Relaxed structures from a DFT study of interstitial H in amorphous In-Ga-Zn oxide (In:Ga:Zn = 10:1:1)

They can include metastable forms and reference structures, such as a clean host or a free molecule. Learned potentials proposed many of the starting structures, and made any amorphous part.

A periodic cell (Ga6HIn60O105Zn6, charge +1), relaxed in r2SCAN:
178
Lattice="13.3139 0 0 0 13.3139 0 0 0 13.3139" pbc="T T T"
O 12.505 2.3 0.016
Zn 10.844 5.726 0.145
In 13.023 7.857 0.135
O 8.732 10.747 0.089
In 6.278 3.373 0.231
In 6.265 6.753 0.189
O 1.835 7.825 0.164
O 1.909 2.466 0.496
In 6.868 9.643 0.582
In 10.384 9.707 0.635
O 12.725 5.697 0.79
O 6.228 11.613 0.889
O 10.085 0.278 0.995
O 4.975 8.531 0.974
In 8.217 12.654 0.969
O 4.671 2.345 1.079
In 2.995 9.621 1.097
In 13.174 11.487 1.087
O 4.913 5.503 1.2
In 0.483 1.255 1.346
In 3.024 6.463 1.308
O 9.589 3.188 1.648
Ga 8.488 4.729 1.634
O 9.984 5.842 1.899
In 2.991 3.447 2.002
O 1.357 10.572 2.107
O 11.488 10.874 2.155
O 6.959 0.472 2.334
O 6.99 3.639 2.276
O 7.421 6.267 2.285
O 12.847 8.082 2.314
O 12.904 13.172 2.449
O 9.62 9.177 2.541
O 2.883 8.117 2.649
In 5.255 12.239 2.564
O 2.199 5.219 2.78
O 6.906 9.204 2.79
In 11.918 5.835 2.879
O 3.88 10.666 2.866
In 10.866 12.796 2.938
In 5.669 2.041 2.972
O 12.03 3.598 3.149
O 4.175 0.541 3.188
In 5.84 5.243 3.184
In 8.8 7.434 3.178
O 8.887 11.925 3.238
O 1.597 2.049 3.268
Ga 10.3 2.902 3.299
In 4.948 8.616 3.3
In 11.502 9.213 3.501
O 4.401 3.678 3.566
Ga 2.189 10.893 3.711
In 1.171 7.81 3.786
O 9.99 1.214 3.988
O 4.735 6.684 4.143
O 10.674 7.154 4.111
Ga 2.736 0.874 4.229
In 7.961 10.29 4.244
In 7.876 0.174 4.297
O 13.238 6.276 4.359
O 6.344 11.854 4.367
O 1.901 12.532 4.531
In 0.156 3.087 4.57
O 9.466 3.946 4.597
In 3.217 5.292 4.714
O 6.674 1.88 4.818
O 1.549 9.641 4.922
O 11.542 12.394 4.949
O 6.827 5.208 5.209
O 8.412 8.373 5.188
Zn 7.744 3.448 5.349
H 7.51 5.882 5.334
O 4.821 9.414 5.253
O 1.597 4.228 5.526
O 2.164 6.981 5.545
O 11.617 9.475 5.528
In 0.128 12.686 5.618
O 13.004 1.426 5.849
O 3.373 1.502 5.795
In 10.599 0.621 6.057
O 12.336 4.148 6.077
Ga 10.529 4.207 6.131
In 10.49 7.699 6.12
In 5.377 11.25 6.159
O 8.652 13.273 6.233
O 4.279 4.139 6.307
In 3.277 8.605 6.322
In 0.365 5.854 6.369
In 5.33 1.866 6.518
O 7.37 10.559 6.58
Zn 2.676 3.079 6.682
O 9.853 5.749 6.786
In 13.145 9.496 6.941
O 10.192 2.585 7.013
O 5.808 13.137 7.133
O 6.936 3.223 7.168
In 5.6 5.358 7.218
O 12.378 7.411 7.165
In 7.482 8.571 7.218
O 0.421 11.526 7.342
O 4.124 7.154 7.679
O 4.206 10.523 7.74
In 12.596 2.251 7.826
O 7.208 6.537 7.827
O 1.713 8.944 7.8
O 11.508 0.303 7.949
O 9.464 8.282 7.935
In 7.808 12.323 7.879
O 1.383 2.893 8.04
In 8.538 2.672 8.368
O 1.063 6.264 8.414
O 4.38 1.858 8.48
O 2.744 12.964 8.489
In 2.304 10.904 8.644
In 9.272 6.179 8.724
O 12.384 4.043 8.823
Ga 2.701 7.371 8.839
Zn 13.034 12.562 8.94
O 12.118 9.521 8.955
Zn 10.162 9.742 8.995
In 4.778 13.09 9.079
O 8.568 0.751 9.206
O 6.645 8.775 9.197
O 9.268 11.449 9.172
In 2.218 1.49 9.341
O 5.184 5.132 9.3
In 12.595 7.393 9.329
O 9.5 4.163 9.501
In 1.103 4.482 9.54
O 6.523 11.835 9.495
Zn 10.339 13.165 9.517
O 0.102 1.117 9.614
O 3.312 8.991 9.846
In 5.183 10.075 9.796
In 5.064 3.152 9.894
In 6.162 6.879 9.88
O 7.16 3.044 10.07
O 10.825 6.662 10.139
O 2.848 3.599 10.3
O 0.973 11.313 10.255
O 2.437 6.566 10.53
In 11.362 3.886 10.58
O 8.107 6.329 10.593
O 4.033 11.68 10.596
O 11.758 12.327 10.623
In 12.493 10.324 10.935
O 5.35 0.851 11.021
In 7.464 1.148 10.992
O 9.841 9.585 10.997
In 8.21 10.967 11.07
O 10.835 1.801 11.189
O 0.062 8.276 11.167
O 2.254 0.936 11.322
O 13.249 4.549 11.286
In 8.331 4.303 11.35
In 2.176 8.48 11.498
In 12.675 0.773 11.562
In 3.648 5.198 11.55
In 9.423 7.658 11.597
O 5.169 6.665 11.717
O 6.308 10.241 11.76
In 2.273 12.198 11.814
O 4.88 3.46 11.988
O 7.662 12.773 12.128
In 5.464 12.194 12.203
O 10.25 4.336 12.318
In 3.69 1.638 12.623
O 8.031 2.401 12.607
O 2.415 10.274 12.582
O 12.363 10.037 13.043
O 0.478 12.954 13.019
O 10.88 7.714 13.15
O 7.892 7.986 13.096
In 0.52 4.114 13.174
O 7.589 5.013 13.232
In 10.212 2.154 13.251
O 2.453 4.966 13.255
O 3.803 12.909 13.259

A periodic cell (Ga6HIn60O105Zn6, charge +1), relaxed in HSE06:
178
Lattice="13.3139 0 0 0 13.3139 0 0 0 13.3139" pbc="T T T"
O 12.512 2.314 0.027
Zn 10.857 5.734 0.149
In 13.017 7.871 0.145
O 8.724 10.742 0.125
In 6.259 3.4 0.214
In 6.248 6.763 0.181
O 1.821 7.831 0.157
O 1.91 2.48 0.519
In 6.861 9.653 0.586
In 10.381 9.715 0.643
O 12.733 5.706 0.796
O 6.223 11.623 0.893
O 10.059 0.283 1.016
O 4.979 8.55 0.966
In 8.211 12.651 0.961
O 4.678 2.353 1.073
In 2.993 9.614 1.087
In 13.162 11.492 1.084
O 4.914 5.532 1.2
In 0.48 1.256 1.325
In 3.004 6.439 1.293
Ga 8.484 4.728 1.632
O 9.593 3.192 1.667
O 9.995 5.831 1.902
In 2.989 3.389 2.055
O 1.371 10.607 2.076
O 6.977 3.638 2.248
O 11.485 10.875 2.159
O 7.442 6.248 2.323
O 12.849 8.118 2.309
O 6.974 0.446 2.354
O 12.878 13.183 2.403
O 9.635 9.142 2.53
O 2.875 8.1 2.62
In 5.272 12.223 2.588
O 2.227 5.183 2.762
O 6.884 9.222 2.798
O 3.876 10.669 2.843
In 11.911 5.815 2.887
In 10.86 12.791 2.948
In 5.694 2.031 2.958
O 4.191 0.536 3.18
O 12.02 3.597 3.186
In 5.834 5.237 3.175
In 8.817 7.42 3.195
O 1.605 2.035 3.292
Ga 10.291 2.9 3.323
In 4.935 8.615 3.29
O 8.9 11.904 3.292
In 11.494 9.208 3.498
O 4.425 3.663 3.563
Ga 2.192 10.905 3.687
In 1.165 7.83 3.762
O 9.992 1.206 4
O 4.731 6.684 4.12
O 10.681 7.142 4.123
Ga 2.764 0.868 4.24
In 7.948 10.278 4.249
In 7.878 0.153 4.312
O 13.253 6.284 4.323
O 6.341 11.841 4.389
O 1.902 12.537 4.529
In 0.155 3.091 4.59
O 9.46 3.929 4.629
In 3.208 5.304 4.699
O 6.673 1.853 4.811
O 1.549 9.644 4.879
O 11.568 12.43 4.95
O 6.798 5.192 5.218
O 8.419 8.382 5.184
O 4.758 9.434 5.23
H 7.484 5.859 5.332
Zn 7.723 3.438 5.369
O 1.592 4.239 5.52
O 2.146 6.988 5.517
O 11.626 9.466 5.517
In 0.142 12.705 5.624
O 3.414 1.518 5.793
O 13.034 1.436 5.866
In 10.589 0.615 6.066
O 12.338 4.177 6.075
In 10.496 7.698 6.122
Ga 10.534 4.198 6.152
In 5.376 11.223 6.173
O 8.658 13.247 6.242
O 4.252 4.212 6.301
In 0.36 5.877 6.344
In 3.234 8.61 6.291
In 5.361 1.82 6.535
O 7.353 10.533 6.593
Zn 2.692 3.096 6.673
O 9.881 5.751 6.81
O 10.191 2.573 7.022
In 13.122 9.514 6.954
O 6.949 3.148 7.177
In 5.535 5.449 7.204
O 12.386 7.431 7.162
In 7.499 8.565 7.238
O 5.81 13.108 7.151
O 0.423 11.531 7.329
O 4.079 7.177 7.649
In 12.62 2.216 7.837
O 7.202 6.544 7.811
O 1.701 8.965 7.773
O 4.21 10.536 7.752
O 11.52 0.302 7.942
O 9.469 8.28 7.928
In 7.802 12.31 7.878
O 1.398 2.868 8.039
In 8.547 2.665 8.388
O 1.035 6.264 8.424
O 4.409 1.85 8.499
O 2.762 12.964 8.507
In 2.318 10.907 8.642
In 9.288 6.174 8.732
O 12.379 3.978 8.841
Ga 2.681 7.399 8.832
Zn 13.051 12.559 8.942
O 12.118 9.533 8.97
Zn 10.156 9.732 9.017
In 4.791 13.084 9.099
O 8.571 0.755 9.23
O 6.602 8.751 9.197
O 9.261 11.446 9.154
In 2.236 1.487 9.342
O 5.201 5.149 9.273
In 12.59 7.41 9.327
O 9.511 4.157 9.515
In 1.082 4.465 9.517
O 6.532 11.809 9.491
Zn 10.338 13.131 9.489
O 0.119 1.103 9.633
O 3.279 9.025 9.835
In 5.17 10.07 9.797
In 5.082 3.181 9.872
In 6.189 6.861 9.896
O 7.167 3.055 10.09
O 10.818 6.712 10.125
O 2.854 3.64 10.252
O 0.996 11.321 10.253
O 2.457 6.609 10.521
In 11.368 3.838 10.598
O 8.126 6.321 10.59
O 4.048 11.682 10.601
O 11.768 12.312 10.612
In 12.541 10.336 10.937
O 5.383 0.824 11.029
In 7.471 1.157 11.009
O 9.747 9.582 10.986
In 8.168 10.978 11.044
O 10.846 1.794 11.237
O 0.064 8.294 11.162
O 2.294 0.945 11.315
O 13.252 4.511 11.276
In 8.347 4.301 11.362
In 3.629 5.202 11.523
In 2.17 8.492 11.498
In 12.664 0.753 11.56
In 9.403 7.669 11.606
O 5.181 6.624 11.706
O 6.295 10.255 11.764
In 2.295 12.205 11.811
O 4.866 3.449 11.967
O 7.676 12.769 12.126
In 5.468 12.198 12.208
O 10.258 4.343 12.316
In 3.703 1.64 12.628
O 8.029 2.413 12.614
O 2.431 10.276 12.576
O 12.349 10.053 13.036
O 0.473 12.954 13.002
O 10.875 7.729 13.137
O 7.859 7.988 13.09
In 0.525 4.124 13.169
O 2.433 4.996 13.207
O 7.585 5.021 13.233
O 3.806 12.92 13.239
In 10.212 2.153 13.28

A periodic cell (Ga6HIn60O105Zn6, charge +1), relaxed in r2SCAN:
178
Lattice="13.3139 0 0 0 13.3139 0 0 0 13.3139" pbc="T T T"
O 12.51 2.11 0.041
O 2.454 4.811 0.094
Zn 10.872 5.644 0.097
O 1.836 7.821 0.142
In 13.009 7.828 0.115
In 6.979 9.711 0.14
O 8.815 10.761 0.068
In 6.364 3.236 0.196
In 6.422 6.69 0.257
O 1.881 2.343 0.541
O 12.767 5.663 0.745
In 10.246 9.496 0.769
O 6.258 11.56 0.816
In 8.205 12.642 0.908
O 10.085 0.206 0.995
O 4.659 2.342 1.03
O 5.41 8.576 1.038
In 2.928 9.605 1.116
In 13.073 11.342 1.213
O 4.839 5.701 1.293
In 0.495 1.083 1.408
In 2.868 6.422 1.379
O 9.57 3.08 1.587
Ga 8.535 4.682 1.634
O 10.058 5.727 1.843
H 5.908 8.664 1.918
In 2.974 3.417 1.998
O 6.974 3.637 2.224
O 7.47 6.25 2.187
O 1.383 10.56 2.159
O 11.343 10.726 2.22
O 6.915 0.458 2.263
O 12.705 8.023 2.33
In 5.225 12.222 2.464
O 12.86 13.049 2.576
O 2.835 8.105 2.699
O 9.331 9.011 2.684
O 3.892 10.612 2.745
In 5.654 2.063 2.949
O 2.123 5.164 2.854
In 11.871 5.818 2.895
In 10.771 12.716 2.963
O 12.092 3.553 3.072
O 4.192 0.533 3.163
Ga 10.355 2.856 3.214
In 5.837 5.3 3.175
O 8.787 11.877 3.219
O 1.597 1.977 3.276
O 6.597 8.866 3.329
O 4.398 3.714 3.534
In 8.493 7.245 3.645
In 11.277 9.077 3.58
In 1.007 7.886 3.842
In 4.616 8.64 3.785
O 9.969 1.198 3.942
Ga 2.256 10.79 3.855
In 7.807 0.163 4.244
Ga 2.784 0.859 4.25
O 10.546 7.045 4.197
In 7.879 10.248 4.261
O 6.241 11.811 4.329
O 9.577 4.008 4.445
O 13.163 6.27 4.425
O 4.744 6.657 4.418
In 0.186 3.094 4.531
O 1.98 12.503 4.564
In 3.165 5.32 4.748
O 6.729 1.944 4.763
O 0.964 9.787 4.818
O 7.096 5.443 4.905
O 11.43 12.371 4.991
Zn 7.783 3.632 5.16
O 3.79 9.938 5.214
O 8.48 8.465 5.402
In 0.077 12.705 5.366
O 1.608 4.211 5.547
O 2.119 7.13 5.532
O 11.455 9.433 5.602
O 12.979 1.426 5.779
O 3.439 1.587 5.759
In 10.545 0.693 6.033
Ga 10.535 4.229 6.036
O 12.355 4.096 6.095
In 5.2 11.344 6.147
O 8.629 13.217 6.138
In 10.533 7.643 6.233
O 4.333 4.242 6.329
In 0.444 5.836 6.426
In 5.388 2.006 6.469
O 7.134 10.529 6.585
Zn 2.752 3.126 6.729
In 5.843 5.6 6.663
In 3.113 8.616 6.728
O 9.926 5.725 6.845
In 13.101 9.652 6.833
O 10.02 2.652 6.863
O 6.956 3.433 7.012
O 5.762 13.193 7.065
O 12.52 7.397 7.253
In 7.549 8.598 7.342
O 0.289 11.74 7.279
O 4.396 7.17 7.456
In 12.673 2.395 7.727
O 4.119 10.545 7.817
In 7.772 12.366 7.787
O 7.224 6.516 7.936
O 1.54 9.266 7.886
O 11.357 0.586 7.971
O 9.527 8.276 8.043
O 1.441 2.942 8.063
O 1.612 6.058 8.243
In 8.456 2.779 8.277
O 4.491 1.941 8.439
O 2.763 13.124 8.427
In 2.126 11.18 8.558
Zn 12.768 12.733 8.738
O 12.45 4.175 8.811
In 9.309 6.138 8.762
Zn 10.19 9.876 8.944
Ga 3.314 6.648 8.969
O 12.118 9.646 8.951
In 4.785 13.161 9.036
O 8.462 0.861 9.136
O 9.326 11.613 9.06
In 12.564 7.569 9.336
O 6.726 8.829 9.274
In 2.176 1.533 9.423
O 4.754 5.417 9.411
O 6.526 11.883 9.416
O 0.078 1.165 9.541
O 9.543 4.104 9.504
Zn 10.314 0.142 9.644
In 1.173 4.52 9.625
In 5.106 10.047 9.706
In 4.98 3.36 9.8
O 3.712 8.387 9.847
In 6.19 6.913 9.924
O 7.068 3.186 10.004
O 10.865 6.697 10.151
O 2.86 3.422 10.42
O 1.15 11.079 10.431
In 11.415 3.715 10.522
O 4.02 11.694 10.508
O 11.873 12.357 10.527
O 8.138 6.301 10.596
O 2.354 6.286 10.688
In 8.188 11.081 10.832
In 7.35 1.201 10.891
O 9.773 9.664 10.9
O 5.268 0.839 11.03
In 12.536 10.382 10.964
O 10.882 1.637 11.127
O 0.123 8.264 11.141
O 13.31 4.162 11.313
In 8.385 4.283 11.338
O 2.063 0.816 11.394
In 2.257 8.382 11.355
In 9.483 7.714 11.496
In 12.882 0.722 11.559
O 6.306 10.314 11.585
In 3.729 5.172 11.784
O 5.287 6.623 11.827
In 2.319 12.056 11.91
O 4.952 3.45 11.971
O 7.65 12.794 12.037
In 5.444 12.217 12.136
O 10.33 4.214 12.27
O 8.066 2.342 12.506
O 2.919 10.086 12.479
In 3.619 1.642 12.571
O 8.006 7.981 13.006
O 10.879 7.658 13.116
O 12.344 9.962 13.067
O 0.488 12.767 13.13
In 10.252 2.049 13.205
O 7.637 4.928 13.219
In 0.483 3.98 13.252
O 3.813 12.902 13.256

A periodic cell (Ga6HIn60O105Zn6, charge +1), relaxed in HSE06:
178
Lattice="13.3139 0 0 0 13.3139 0 0 0 13.3139" pbc="T T T"
O 12.508 2.21 0.061
O 2.541 4.81 0.134
O 1.739 7.782 0.116
In 6.42 3.11 0.184
Zn 10.892 5.631 0.188
In 6.559 6.572 0.173
In 12.947 7.884 0.155
O 8.651 10.688 0.185
O 4.654 8.878 0.429
In 6.716 9.681 0.434
O 1.878 2.372 0.553
O 12.793 5.678 0.792
H 4.698 7.986 0.817
In 10.139 9.489 0.811
O 6.173 11.681 0.833
In 8.183 12.64 0.938
O 10.073 0.2 0.985
In 2.763 9.7 1.005
O 4.674 2.33 1.05
In 12.935 11.414 1.074
In 0.473 1.12 1.36
O 4.88 6.293 1.389
In 2.774 6.464 1.385
O 9.585 3.05 1.66
Ga 8.563 4.639 1.677
In 2.944 3.404 2.033
O 10.11 5.665 1.963
O 1.219 10.626 2.04
O 6.941 3.66 2.193
O 7.553 6.233 2.208
O 11.302 10.7 2.211
O 6.942 0.476 2.338
O 12.695 8.01 2.374
O 12.805 13.077 2.45
O 2.767 8.187 2.64
O 6.443 9.265 2.57
In 5.221 12.199 2.556
O 9.347 8.914 2.754
O 3.723 10.721 2.769
O 2.136 5.187 2.86
In 5.673 2.077 2.978
In 11.95 5.823 2.95
In 10.778 12.736 2.963
In 5.855 5.378 3.135
O 4.223 0.546 3.21
O 12.115 3.586 3.164
O 8.812 11.9 3.158
O 1.62 2.008 3.288
Ga 10.391 2.862 3.288
O 4.438 3.797 3.448
In 4.686 8.698 3.501
In 11.294 9.072 3.6
Ga 2.068 10.941 3.662
In 8.567 7.037 3.798
In 1.062 7.926 3.883
In 7.851 10.147 3.852
O 10.018 1.192 3.989
In 7.824 0.117 4.294
Ga 2.801 0.891 4.271
O 4.78 6.755 4.299
O 10.558 7.048 4.324
O 6.339 11.741 4.337
O 13.154 6.385 4.513
O 1.896 12.585 4.511
In 0.227 3.092 4.587
O 9.611 3.961 4.566
In 3.246 5.371 4.722
O 6.735 1.931 4.786
O 1.135 9.819 4.808
O 7.12 5.438 4.897
O 11.479 12.378 4.973
Zn 7.783 3.613 5.193
O 7.924 8.491 5.168
O 4.324 9.689 5.268
O 1.688 4.229 5.5
O 2.186 7.121 5.527
In 0.083 12.745 5.488
O 11.619 9.342 5.613
O 13.007 1.451 5.824
O 3.491 1.624 5.761
In 10.561 0.639 6.076
O 12.439 4.139 6.128
Ga 10.622 4.183 6.126
In 5.377 11.247 6.196
O 8.627 13.267 6.203
O 4.39 4.287 6.274
In 10.81 7.536 6.33
In 0.571 5.823 6.438
In 5.443 1.932 6.509
In 3.266 8.594 6.64
Zn 2.808 3.176 6.733
In 5.89 5.587 6.707
O 10.019 5.696 6.913
In 13.209 9.662 6.885
O 7.226 10.579 6.86
O 10.187 2.604 6.993
O 7.02 3.391 7.048
O 5.802 13.16 7.091
In 7.551 8.599 7.289
O 0.377 11.714 7.277
O 12.669 7.364 7.372
O 4.466 7.154 7.488
In 12.68 2.318 7.793
O 1.69 9.27 7.811
O 7.281 6.516 7.93
O 9.56 8.281 7.896
O 4.202 10.572 7.855
In 7.795 12.359 7.88
O 11.472 0.425 7.967
O 1.467 2.904 8.047
O 1.762 5.927 8.199
In 8.525 2.756 8.312
O 2.818 13.155 8.437
O 4.572 1.934 8.469
In 2.249 11.185 8.497
In 9.275 6.151 8.775
O 12.472 4.088 8.861
Zn 12.936 12.652 8.895
Ga 3.368 6.619 8.964
O 12.093 9.666 8.955
Zn 10.134 9.841 8.971
In 4.81 13.136 9.06
O 8.529 0.85 9.155
O 9.279 11.565 9.173
O 6.739 8.783 9.28
In 2.209 1.548 9.426
O 4.823 5.381 9.372
In 12.469 7.615 9.414
O 9.56 4.128 9.523
O 6.521 11.939 9.54
O 0.102 1.181 9.607
In 1.185 4.499 9.607
Zn 10.333 13.299 9.575
In 5.041 3.343 9.831
In 5.158 10.028 9.75
In 6.188 6.904 9.929
O 3.767 8.35 9.925
O 7.116 3.125 10.039
O 10.784 6.745 10.165
O 0.973 11.435 10.166
O 2.899 3.471 10.389
O 3.974 11.621 10.519
In 11.437 3.752 10.581
O 8.119 6.277 10.646
O 11.778 12.357 10.626
O 2.381 6.271 10.677
In 7.392 1.123 10.894
O 9.695 9.592 10.918
In 12.589 10.418 10.958
In 8.159 11.009 10.995
O 5.309 0.802 11.075
O 0.109 8.318 11.114
O 10.884 1.72 11.182
In 8.412 4.243 11.337
O 0.008 4.33 11.333
O 2.154 0.896 11.382
In 2.246 8.312 11.366
In 12.765 0.749 11.562
In 9.401 7.696 11.572
O 6.277 10.29 11.699
In 3.724 5.114 11.756
O 5.356 6.446 11.819
In 2.253 12.14 11.787
O 4.976 3.407 11.998
In 5.428 12.198 12.143
O 7.686 12.778 12.091
O 10.327 4.255 12.306
O 2.22 10.163 12.402
O 8.102 2.294 12.51
In 3.664 1.598 12.617
O 12.238 9.968 13.023
O 0.41 12.855 13.05
O 7.883 8.053 13.06
In 10.257 2.054 13.248
In 0.52 4.026 13.244
O 7.693 4.839 13.244
O 10.808 7.652 13.181
O 3.739 12.845 13.201

A periodic cell (Ga6HIn60O105Zn6, charge -1), relaxed in r2SCAN:
178
Lattice="13.3139 0 0 0 13.3139 0 0 0 13.3139" pbc="T T T"
O 12.458 2.157 0.016
O 2.38 4.848 0.116
Zn 10.823 5.624 0.144
O 1.864 7.73 0.057
In 13.043 7.787 0.1
O 8.686 10.688 0.128
In 6.319 3.32 0.244
In 6.29 6.689 0.278
O 1.885 2.361 0.522
In 6.811 9.609 0.636
O 12.727 5.613 0.713
In 10.303 9.576 0.657
O 6.193 11.587 0.906
O 10.036 0.203 1.05
O 4.936 8.462 1.002
In 2.971 9.569 0.974
In 13.04 11.433 1.048
In 8.169 12.603 0.971
O 4.657 2.326 1.07
O 4.865 5.452 1.212
In 0.474 1.143 1.357
In 3.002 6.471 1.395
O 9.626 3.143 1.596
Ga 8.509 4.694 1.66
O 10.015 5.781 1.908
O 1.361 10.617 1.901
In 2.936 3.461 1.995
O 11.397 10.791 2.148
O 6.906 0.471 2.324
O 7.001 3.614 2.273
O 7.422 6.253 2.255
O 12.769 7.952 2.31
O 12.854 13.088 2.478
O 2.74 8.177 2.63
O 9.536 9.036 2.562
In 5.183 12.242 2.553
O 3.796 10.671 2.746
O 2.156 5.237 2.855
In 11.908 5.814 2.908
O 6.787 9.214 2.868
In 10.783 12.746 2.946
In 5.638 2.058 2.99
O 4.157 0.558 3.234
O 12.043 3.574 3.189
In 5.849 5.239 3.24
O 8.81 11.894 3.24
O 1.537 2.018 3.294
Ga 10.306 2.878 3.274
In 4.805 8.678 3.337
In 8.691 7.342 3.399
In 11.427 9.139 3.508
O 4.353 3.675 3.551
Ga 2.087 10.851 3.587
In 1.078 7.748 3.83
O 9.938 1.208 3.981
O 4.646 6.713 4.051
O 10.632 7.098 4.174
In 7.811 0.177 4.289
Ga 2.715 0.897 4.27
In 7.892 10.297 4.284
O 6.269 11.862 4.367
O 9.531 4.011 4.53
O 13.174 6.184 4.482
O 1.907 12.505 4.469
In 0.136 3.09 4.637
O 1.057 9.751 4.69
O 6.677 1.918 4.833
In 3.201 5.318 4.771
O 11.448 12.389 4.944
O 6.882 5.28 5.067
O 4.39 9.648 5.181
Zn 7.741 3.579 5.27
O 8.395 8.437 5.252
In 0.075 12.695 5.42
O 1.587 4.216 5.548
O 2.159 7.084 5.525
O 11.49 9.505 5.527
O 3.306 1.564 5.839
O 12.963 1.391 5.865
In 10.518 0.624 6.073
Ga 10.528 4.201 6.115
In 10.585 7.686 6.181
In 5.283 11.296 6.166
O 8.615 13.15 6.183
O 12.343 4.014 6.319
O 4.285 4.158 6.349
In 5.294 1.96 6.513
In 3.279 8.575 6.537
In 0.451 5.81 6.551
O 7.244 10.541 6.605
In 13.194 9.587 6.749
Zn 2.644 3.166 6.803
O 9.966 2.593 6.878
In 5.832 5.426 6.909
O 10.026 5.765 6.878
O 6.903 3.351 7.15
O 12.595 7.529 7.108
O 5.765 13.175 7.124
O 0.32 11.658 7.245
In 7.512 8.575 7.273
O 4.6 7.226 7.385
O 1.697 9.236 7.731
O 4.191 10.552 7.82
In 12.584 2.202 7.869
O 7.269 6.553 7.941
In 7.77 12.336 7.887
O 11.321 0.354 7.998
O 2.09 5.822 7.983
O 9.53 8.313 7.96
O 1.277 2.956 8.149
In 8.477 2.733 8.355
O 2.782 13.122 8.42
O 4.448 1.925 8.509
In 2.205 11.152 8.457
In 9.21 6.235 8.735
Ga 3.502 6.638 8.849
Zn 12.792 12.531 8.809
O 12.822 5.479 8.887
O 12.092 9.568 8.945
Zn 10.154 9.833 9.039
In 4.786 13.142 9.099
O 8.413 0.806 9.157
H 11.655 2.984 9.183
O 4.97 5.377 9.192
O 9.236 11.522 9.222
In 12.496 7.495 9.284
O 6.813 8.852 9.293
In 2.174 1.54 9.427
O 9.498 4.226 9.448
O 6.5 11.844 9.507
O 0.116 0.96 9.582
In 1.331 4.659 9.585
In 5.17 10.051 9.747
Zn 10.241 13.278 9.718
In 5.044 3.355 9.824
O 3.881 8.313 9.862
In 6.175 6.98 9.972
O 7.118 3.131 10.078
O 10.75 6.675 10.224
O 1.098 11.191 10.247
In 11.487 4.503 10.296
O 2.932 3.498 10.375
O 4.013 11.654 10.525
O 11.818 12.184 10.533
O 2.463 6.272 10.584
O 8.067 6.295 10.654
In 12.623 10.279 10.917
In 7.406 1.148 10.985
O 9.734 9.55 10.995
O 5.321 0.78 11.099
O 0.152 8.218 11.097
In 8.136 10.932 11.062
O 0.036 4.059 11.165
O 10.6 1.249 11.292
In 2.3 8.295 11.298
O 2.255 0.852 11.358
In 8.409 4.271 11.362
In 12.63 0.689 11.517
In 9.347 7.648 11.643
In 3.669 5.083 11.834
O 5.248 6.476 11.797
O 6.25 10.2 11.782
In 2.276 12.095 11.801
O 4.953 3.401 11.986
O 7.629 12.751 12.131
O 10.393 4.276 12.168
In 5.433 12.133 12.195
O 2.646 10.091 12.358
In 3.713 1.558 12.626
O 8.039 2.376 12.582
O 12.337 9.927 13.019
O 0.438 12.854 12.991
In 0.443 3.96 13.144
O 10.872 7.633 13.135
O 7.853 7.979 13.135
In 10.201 2.03 13.208
O 7.655 4.966 13.252
O 3.765 12.809 13.279
